Relaxed structures from a DFT study of HfCl4 adsorbed on fluorinated anatase TiO2(101), with 5.2 terminal F and 5.2 bridging F per nm²

They can include metastable forms and reference structures, such as a clean host or a free molecule. Learned potentials proposed many of the starting structures, and made any amorphous part.

A slab (Cl4F24HfO84Ti48), relaxed in r2SCAN+rVV10 with the first 42 atoms held:
161
Lattice="11.3252 0 0 0 10.2475 0 0 0 36" pbc="T T F"
F 3.767 3.546 5.002
F 7.538 3.544 5.002
F 11.314 3.545 5
F 1.879 8.669 5.002
F 5.65 8.667 5.001
F 9.429 8.669 5.001
F 3.764 1.224 6.089
F 7.542 1.224 6.09
F 11.317 1.224 6.089
F 1.877 6.347 6.089
F 5.652 6.347 6.089
F 9.429 6.348 6.089
Ti 3.766 3.128 6.697
Ti 7.542 3.128 6.697
Ti 11.317 3.127 6.695
Ti 1.878 8.25 6.697
Ti 5.652 8.25 6.696
Ti 9.428 8.251 6.696
O 1.878 3.411 6.979
O 5.653 3.412 6.982
O 9.428 3.411 6.98
O 3.765 8.535 6.982
O 7.541 8.535 6.98
O 11.316 8.536 6.98
O 3.765 4.921 7.495
O 7.541 4.921 7.494
O 11.316 4.92 7.494
O 1.878 10.044 7.495
O 5.653 10.044 7.493
O 9.428 10.045 7.494
Ti 3.766 0.142 7.724
Ti 7.541 0.141 7.724
Ti 11.317 0.142 7.724
Ti 1.879 5.265 7.725
Ti 5.654 5.265 7.725
Ti 9.43 5.266 7.725
O 3.767 1.957 8.402
O 7.542 1.957 8.403
O 11.316 1.958 8.403
O 1.879 7.081 8.402
O 5.655 7.081 8.403
O 9.43 7.081 8.403
O 1.878 4.925 9.567
O 5.653 4.924 9.568
O 9.429 4.925 9.567
O 3.767 10.049 9.567
O 7.54 10.048 9.567
O 11.316 10.049 9.567
Ti 3.765 1.675 10.265
Ti 7.542 1.675 10.264
Ti 11.316 1.676 10.264
Ti 1.879 6.799 10.265
Ti 5.654 6.801 10.266
Ti 9.429 6.799 10.265
O 1.879 2.02 10.467
O 5.654 2.019 10.468
O 9.429 2.019 10.469
O 3.767 7.143 10.468
O 7.541 7.142 10.469
O 11.316 7.142 10.468
O 3.767 3.509 11.025
O 7.54 3.509 11.025
O 11.316 3.509 11.026
O 1.879 8.633 11.023
O 5.654 8.632 11.026
O 9.428 8.633 11.023
Ti 1.878 3.855 11.223
Ti 5.654 3.856 11.216
Ti 9.429 3.855 11.223
Ti 3.765 8.979 11.222
Ti 7.542 8.979 11.222
Ti 11.316 8.978 11.221
O 3.765 0.588 11.906
O 7.542 0.588 11.907
O 11.316 0.589 11.906
O 1.881 5.713 11.907
O 5.654 5.711 11.909
O 9.427 5.713 11.907
O 1.881 3.556 13.095
O 5.654 3.552 13.094
O 9.426 3.556 13.095
O 3.766 8.678 13.095
O 7.542 8.678 13.096
O 11.316 8.678 13.091
Ti 3.764 0.284 13.775
Ti 7.543 0.284 13.775
Ti 11.316 0.286 13.773
Ti 1.879 5.41 13.775
Ti 5.654 5.413 13.778
Ti 9.429 5.41 13.775
O 1.879 0.634 13.976
O 5.654 0.635 13.971
O 9.428 0.634 13.976
O 3.767 5.757 13.981
O 7.54 5.757 13.981
O 11.316 5.757 13.973
O 3.768 2.121 14.536
O 7.539 2.121 14.536
O 11.316 2.12 14.54
O 1.88 7.246 14.537
O 5.654 7.244 14.54
O 9.428 7.246 14.537
Ti 5.654 2.462 14.728
Ti 11.316 7.58 14.749
Ti 1.878 2.459 14.751
Ti 9.429 2.459 14.751
Ti 3.765 7.583 14.752
Ti 7.542 7.583 14.752
O 1.874 4.349 15.431
O 5.654 4.338 15.429
O 9.433 4.349 15.432
O 3.772 9.472 15.432
O 7.536 9.472 15.432
O 11.316 9.466 15.422
O 1.891 2.192 16.605
O 5.654 2.176 16.611
O 9.416 2.192 16.605
O 3.764 7.316 16.612
O 7.543 7.316 16.612
O 11.316 7.311 16.605
Ti 1.876 4.027 17.261
Ti 9.431 4.027 17.261
Ti 5.654 4.061 17.27
Ti 3.757 9.153 17.264
Ti 7.55 9.153 17.265
Ti 11.316 9.158 17.254
O 3.76 4.365 17.518
O 7.547 4.365 17.518
O 11.316 4.372 17.509
O 1.881 9.486 17.5
O 5.654 9.511 17.506
O 9.426 9.486 17.5
O 11.316 0.759 17.991
O 1.879 5.88 18.041
O 5.654 5.878 18.022
O 9.428 5.88 18.041
O 3.761 0.753 18.054
O 7.546 0.753 18.054
Ti 5.654 1.065 18.243
Ti 1.872 1.029 18.345
Ti 9.435 1.029 18.345
Ti 3.756 6.156 18.343
Ti 7.551 6.156 18.343
Ti 11.316 6.16 18.335
F 1.84 2.92 18.908
F 9.467 2.92 18.908
F 5.654 2.961 18.883
F 3.774 8.063 18.91
F 7.532 8.063 18.91
F 11.316 8.066 18.902
F 1.796 0.524 20.007
F 9.511 0.524 20.007
F 5.653 0.706 20.026
F 3.778 5.736 20.029
F 7.529 5.735 20.029
F 11.316 5.736 20.024
Cl 3.712 2.514 21.526
Cl 7.594 2.508 21.53
Hf 5.651 1.463 22.278
Cl 5.646 9.395 22.516
Cl 5.649 2.111 24.485

A slab (Cl4F24HfO84Ti48), relaxed in r2SCAN+rVV10 with the first 42 atoms held:
161
Lattice="11.3252 0 0 0 10.2475 0 0 0 36" pbc="T T F"
F 3.767 3.546 5.002
F 7.538 3.544 5.002
F 11.314 3.545 5
F 1.879 8.669 5.002
F 5.65 8.667 5.001
F 9.429 8.669 5.001
F 3.764 1.224 6.089
F 7.542 1.224 6.09
F 11.317 1.224 6.089
F 1.877 6.347 6.089
F 5.652 6.347 6.089
F 9.429 6.348 6.089
Ti 3.766 3.128 6.697
Ti 7.542 3.128 6.697
Ti 11.317 3.127 6.695
Ti 1.878 8.25 6.697
Ti 5.652 8.25 6.696
Ti 9.428 8.251 6.696
O 1.878 3.411 6.979
O 5.653 3.412 6.982
O 9.428 3.411 6.98
O 3.765 8.535 6.982
O 7.541 8.535 6.98
O 11.316 8.536 6.98
O 3.765 4.921 7.495
O 7.541 4.921 7.494
O 11.316 4.92 7.494
O 1.878 10.044 7.495
O 5.653 10.044 7.493
O 9.428 10.045 7.494
Ti 3.766 0.142 7.724
Ti 7.541 0.141 7.724
Ti 11.317 0.142 7.724
Ti 1.879 5.265 7.725
Ti 5.654 5.265 7.725
Ti 9.43 5.266 7.725
O 3.767 1.957 8.402
O 7.542 1.957 8.403
O 11.316 1.958 8.403
O 1.879 7.081 8.402
O 5.655 7.081 8.403
O 9.43 7.081 8.403
O 1.878 4.924 9.568
O 5.654 4.925 9.567
O 9.429 4.924 9.568
O 3.766 10.049 9.567
O 7.541 10.048 9.567
O 11.316 10.048 9.568
Ti 3.766 1.676 10.265
Ti 7.541 1.675 10.264
Ti 11.316 1.678 10.266
Ti 1.88 6.799 10.265
Ti 5.654 6.8 10.265
Ti 9.428 6.799 10.266
O 1.878 2.019 10.468
O 5.654 2.018 10.468
O 9.429 2.019 10.469
O 3.766 7.144 10.467
O 7.542 7.143 10.468
O 11.317 7.143 10.468
O 3.766 3.509 11.023
O 7.542 3.509 11.024
O 11.316 3.508 11.026
O 1.878 8.632 11.025
O 5.654 8.632 11.027
O 9.43 8.632 11.025
Ti 1.879 3.855 11.222
Ti 5.654 3.854 11.222
Ti 9.428 3.855 11.222
Ti 3.767 8.979 11.223
Ti 7.541 8.979 11.223
Ti 11.316 8.98 11.215
O 3.765 0.589 11.907
O 7.543 0.589 11.907
O 11.317 0.587 11.909
O 1.88 5.712 11.907
O 5.654 5.713 11.906
O 9.428 5.712 11.907
O 1.879 3.554 13.096
O 5.654 3.554 13.091
O 9.429 3.554 13.096
O 3.764 8.68 13.095
O 7.544 8.68 13.095
O 11.317 8.676 13.094
Ti 3.766 0.286 13.775
Ti 7.542 0.286 13.775
Ti 11.317 0.289 13.778
Ti 1.881 5.408 13.775
Ti 5.654 5.409 13.773
Ti 9.428 5.407 13.776
O 1.878 0.633 13.981
O 5.654 0.633 13.973
O 9.43 0.633 13.981
O 3.766 5.758 13.977
O 7.542 5.757 13.977
O 11.317 5.759 13.971
O 3.765 2.122 14.537
O 7.543 2.122 14.537
O 11.317 2.12 14.541
O 1.877 7.245 14.537
O 5.654 7.244 14.54
O 9.431 7.245 14.536
Ti 5.654 2.456 14.749
Ti 11.317 7.586 14.728
Ti 1.88 2.459 14.752
Ti 9.428 2.459 14.752
Ti 3.767 7.583 14.752
Ti 7.541 7.583 14.752
O 1.874 4.347 15.432
O 5.654 4.342 15.423
O 9.435 4.347 15.432
O 3.771 9.472 15.432
O 7.537 9.472 15.432
O 11.317 9.462 15.429
O 1.882 2.192 16.613
O 5.655 2.186 16.605
O 9.427 2.192 16.613
O 3.755 7.315 16.605
O 7.554 7.315 16.605
O 11.317 7.3 16.611
Ti 1.888 4.028 17.265
Ti 5.654 4.034 17.255
Ti 9.421 4.029 17.265
Ti 3.769 9.151 17.262
Ti 7.539 9.151 17.262
Ti 11.317 9.184 17.27
O 3.765 4.362 17.5
O 7.544 4.362 17.5
O 11.317 4.387 17.506
O 1.885 9.489 17.518
O 5.654 9.495 17.511
O 9.424 9.488 17.518
O 3.766 0.756 18.042
O 7.542 0.755 18.042
O 11.317 0.754 18.023
O 5.654 5.882 17.991
O 1.885 5.877 18.053
O 9.424 5.877 18.054
Ti 11.317 6.189 18.242
Ti 1.889 1.032 18.343
Ti 5.655 1.036 18.336
Ti 9.42 1.032 18.343
Ti 3.774 6.152 18.345
Ti 7.535 6.152 18.346
F 1.871 2.939 18.911
F 5.654 2.942 18.902
F 9.438 2.939 18.911
F 3.802 8.043 18.909
F 7.505 8.043 18.909
F 11.317 8.084 18.884
F 1.868 0.61 20.03
F 5.655 0.612 20.025
F 9.441 0.611 20.03
F 3.85 5.648 20.007
F 7.459 5.647 20.007
F 11.318 5.828 20.025
Cl 1.931 7.617 21.546
Cl 9.377 7.625 21.539
Hf 11.313 6.562 22.281
Cl 11.308 4.243 22.494
Cl 11.311 7.182 24.496

A slab (Cl4F24HfO84Ti48), relaxed in r2SCAN+rVV10 with the first 42 atoms held:
161
Lattice="11.3252 0 0 0 10.2475 0 0 0 36" pbc="T T F"
F 3.767 3.546 5.002
F 7.538 3.544 5.002
F 11.314 3.545 5
F 1.879 8.669 5.002
F 5.65 8.667 5.001
F 9.429 8.669 5.001
F 3.764 1.224 6.089
F 7.542 1.224 6.09
F 11.317 1.224 6.089
F 1.877 6.347 6.089
F 5.652 6.347 6.089
F 9.429 6.348 6.089
Ti 3.766 3.128 6.697
Ti 7.542 3.128 6.697
Ti 11.317 3.127 6.695
Ti 1.878 8.25 6.697
Ti 5.652 8.25 6.696
Ti 9.428 8.251 6.696
O 1.878 3.411 6.979
O 5.653 3.412 6.982
O 9.428 3.411 6.98
O 3.765 8.535 6.982
O 7.541 8.535 6.98
O 11.316 8.536 6.98
O 3.765 4.921 7.495
O 7.541 4.921 7.494
O 11.316 4.92 7.494
O 1.878 10.044 7.495
O 5.653 10.044 7.493
O 9.428 10.045 7.494
Ti 3.766 0.142 7.724
Ti 7.541 0.141 7.724
Ti 11.317 0.142 7.724
Ti 1.879 5.265 7.725
Ti 5.654 5.265 7.725
Ti 9.43 5.266 7.725
O 3.767 1.957 8.402
O 7.542 1.957 8.403
O 11.316 1.958 8.403
O 1.879 7.081 8.402
O 5.655 7.081 8.403
O 9.43 7.081 8.403
O 1.879 4.925 9.568
O 5.654 4.925 9.568
O 9.429 4.925 9.568
O 3.767 10.049 9.567
O 7.541 10.049 9.567
O 11.317 10.049 9.567
Ti 3.768 1.677 10.265
Ti 7.542 1.677 10.264
Ti 11.317 1.677 10.264
Ti 1.88 6.8 10.265
Ti 5.655 6.8 10.265
Ti 9.43 6.8 10.265
O 1.88 2.02 10.468
O 5.654 2.02 10.468
O 9.43 2.02 10.469
O 3.767 7.144 10.467
O 7.542 7.143 10.468
O 11.317 7.143 10.468
O 3.767 3.509 11.025
O 7.542 3.509 11.025
O 11.317 3.509 11.026
O 1.88 8.633 11.024
O 5.655 8.633 11.025
O 9.43 8.633 11.025
Ti 1.879 3.855 11.222
Ti 5.655 3.855 11.222
Ti 9.429 3.855 11.222
Ti 3.767 8.979 11.221
Ti 7.542 8.979 11.221
Ti 11.317 8.979 11.221
O 3.767 0.589 11.906
O 7.542 0.589 11.907
O 11.318 0.589 11.906
O 1.88 5.713 11.907
O 5.655 5.713 11.907
O 9.43 5.713 11.907
O 1.88 3.556 13.095
O 5.656 3.556 13.095
O 9.43 3.556 13.095
O 3.768 8.68 13.094
O 7.543 8.68 13.094
O 11.318 8.68 13.094
Ti 3.769 0.288 13.774
Ti 7.543 0.287 13.774
Ti 11.318 0.288 13.774
Ti 1.881 5.411 13.774
Ti 5.656 5.411 13.775
Ti 9.431 5.411 13.775
O 1.881 0.634 13.977
O 5.656 0.636 13.976
O 9.431 0.636 13.976
O 3.768 5.759 13.977
O 7.543 5.758 13.977
O 11.319 5.759 13.977
O 3.768 2.123 14.536
O 7.543 2.122 14.541
O 11.319 2.123 14.536
O 1.881 7.247 14.538
O 5.656 7.246 14.538
O 9.431 7.246 14.538
Ti 1.88 2.458 14.749
Ti 5.655 2.46 14.75
Ti 9.431 2.46 14.75
Ti 3.768 7.585 14.747
Ti 7.543 7.584 14.749
Ti 11.318 7.585 14.747
O 1.881 4.347 15.431
O 5.655 4.348 15.431
O 9.432 4.348 15.431
O 3.77 9.472 15.429
O 7.543 9.471 15.429
O 11.317 9.472 15.429
O 1.881 2.189 16.609
O 5.651 2.191 16.609
O 9.436 2.191 16.609
O 3.769 7.317 16.609
O 7.544 7.315 16.609
O 11.319 7.317 16.609
Ti 1.881 4.031 17.26
Ti 5.657 4.033 17.262
Ti 9.431 4.033 17.262
Ti 3.77 9.161 17.261
Ti 7.544 9.16 17.261
Ti 11.318 9.161 17.261
O 3.769 4.362 17.519
O 7.544 4.37 17.508
O 11.319 4.362 17.519
O 1.881 9.496 17.505
O 5.656 9.491 17.511
O 9.432 9.491 17.511
O 3.77 0.757 18.04
O 7.544 0.757 18.024
O 11.318 0.757 18.04
O 1.881 5.878 18.027
O 5.655 5.88 18.032
O 9.432 5.879 18.032
Ti 1.881 1.032 18.335
Ti 5.657 1.035 18.332
Ti 9.43 1.035 18.332
Ti 3.768 6.161 18.322
Ti 7.544 6.159 18.326
Ti 11.319 6.161 18.321
F 1.882 2.934 18.909
F 5.676 2.936 18.908
F 9.411 2.936 18.908
F 3.765 8.067 18.905
F 7.544 8.064 18.907
F 11.322 8.067 18.905
F 1.881 0.575 20.02
F 5.674 0.597 20.021
F 9.414 0.597 20.021
F 7.544 5.736 20.019
F 0.003 5.751 20.02
F 3.76 5.75 20.02
Cl 3.778 2.845 21.62
Cl 11.308 2.845 21.618
Hf 1.88 3.571 22.71
Cl 1.88 5.866 22.837
Cl 1.879 2.71 24.84

A slab (Cl4F24HfO84Ti48), relaxed in r2SCAN+rVV10 with the first 42 atoms held:
161
Lattice="11.3252 0 0 0 10.2475 0 0 0 36" pbc="T T F"
F 3.767 3.546 5.002
F 7.538 3.544 5.002
F 11.314 3.545 5
F 1.879 8.669 5.002
F 5.65 8.667 5.001
F 9.429 8.669 5.001
F 3.764 1.224 6.089
F 7.542 1.224 6.09
F 11.317 1.224 6.089
F 1.877 6.347 6.089
F 5.652 6.347 6.089
F 9.429 6.348 6.089
Ti 3.766 3.128 6.697
Ti 7.542 3.128 6.697
Ti 11.317 3.127 6.695
Ti 1.878 8.25 6.697
Ti 5.652 8.25 6.696
Ti 9.428 8.251 6.696
O 1.878 3.411 6.979
O 5.653 3.412 6.982
O 9.428 3.411 6.98
O 3.765 8.535 6.982
O 7.541 8.535 6.98
O 11.316 8.536 6.98
O 3.765 4.921 7.495
O 7.541 4.921 7.494
O 11.316 4.92 7.494
O 1.878 10.044 7.495
O 5.653 10.044 7.493
O 9.428 10.045 7.494
Ti 3.766 0.142 7.724
Ti 7.541 0.141 7.724
Ti 11.317 0.142 7.724
Ti 1.879 5.265 7.725
Ti 5.654 5.265 7.725
Ti 9.43 5.266 7.725
O 3.767 1.957 8.402
O 7.542 1.957 8.403
O 11.316 1.958 8.403
O 1.879 7.081 8.402
O 5.655 7.081 8.403
O 9.43 7.081 8.403
O 1.878 4.925 9.567
O 5.653 4.925 9.568
O 9.428 4.925 9.568
O 3.766 10.049 9.567
O 7.541 10.048 9.567
O 11.316 10.049 9.567
Ti 3.766 1.677 10.264
Ti 7.541 1.676 10.264
Ti 11.316 1.676 10.264
Ti 1.878 6.8 10.265
Ti 5.654 6.799 10.265
Ti 9.429 6.799 10.265
O 1.879 2.019 10.467
O 5.654 2.019 10.469
O 9.428 2.019 10.469
O 3.767 7.143 10.468
O 7.542 7.142 10.468
O 11.316 7.143 10.468
O 3.766 3.509 11.024
O 7.541 3.508 11.026
O 11.316 3.509 11.024
O 1.879 8.633 11.024
O 5.654 8.632 11.024
O 9.429 8.632 11.026
Ti 1.878 3.854 11.221
Ti 5.654 3.854 11.223
Ti 9.428 3.855 11.223
Ti 3.767 8.978 11.219
Ti 7.542 8.978 11.222
Ti 11.316 8.979 11.222
O 3.767 0.589 11.905
O 7.541 0.587 11.907
O 11.316 0.589 11.907
O 1.879 5.713 11.906
O 5.656 5.712 11.908
O 9.429 5.713 11.908
O 1.877 3.554 13.093
O 5.652 3.555 13.097
O 9.43 3.557 13.096
O 3.767 8.679 13.092
O 7.54 8.677 13.095
O 11.316 8.68 13.096
Ti 3.765 0.289 13.773
Ti 7.542 0.284 13.774
Ti 11.315 0.288 13.775
Ti 1.878 5.412 13.774
Ti 5.655 5.409 13.776
Ti 9.43 5.409 13.775
O 1.878 0.638 13.974
O 5.654 0.631 13.978
O 9.429 0.634 13.977
O 3.768 5.759 13.975
O 7.542 5.758 13.979
O 11.316 5.758 13.979
O 3.768 2.12 14.542
O 7.54 2.122 14.527
O 11.314 2.122 14.542
O 1.878 7.245 14.538
O 5.655 7.245 14.541
O 9.429 7.246 14.539
Ti 1.878 2.461 14.747
Ti 5.656 2.455 14.749
Ti 3.767 7.584 14.744
Ti 9.426 2.458 14.753
Ti 7.542 7.583 14.751
Ti 11.316 7.585 14.75
O 1.885 4.348 15.424
O 5.659 4.343 15.434
O 9.424 4.347 15.433
O 3.761 9.471 15.423
O 7.547 9.47 15.432
O 11.316 9.473 15.431
O 1.874 2.197 16.609
O 5.673 2.182 16.61
O 9.406 2.188 16.608
O 3.767 7.319 16.605
O 7.545 7.314 16.615
O 11.312 7.319 16.611
Ti 1.879 4.041 17.257
Ti 5.653 4.032 17.264
Ti 9.432 4.03 17.264
Ti 3.761 9.166 17.255
Ti 7.548 9.155 17.263
Ti 11.315 9.164 17.263
O 7.544 4.342 17.549
O 3.765 4.376 17.502
O 11.321 4.389 17.484
O 1.878 9.494 17.511
O 5.657 9.503 17.495
O 9.428 9.497 17.515
O 3.766 0.763 18.01
O 11.317 0.753 18.041
O 1.881 5.887 18.034
O 5.659 5.876 18.018
O 9.423 5.875 18.045
O 7.541 0.761 18.052
Ti 1.878 1.044 18.326
Ti 5.653 1.028 18.32
Ti 9.427 1.04 18.35
Ti 3.768 6.168 18.314
Ti 7.542 6.153 18.337
Ti 11.319 6.163 18.325
F 1.871 2.948 18.904
F 5.569 2.928 18.9
F 9.566 2.933 18.895
F 3.776 8.077 18.897
F 7.538 8.062 18.91
F 11.315 8.066 18.909
F 1.911 0.621 20.018
F 9.425 0.587 20.034
F 7.5 5.746 20.038
F 11.319 5.729 20.016
F 3.779 5.772 20.012
Cl 5.61 0.401 20.448
F 7.629 2.838 20.669
Cl 4.478 3.406 22.071
Hf 6.735 2.968 22.323
Cl 7.679 4.767 23.403
Cl 7.136 1.105 23.626
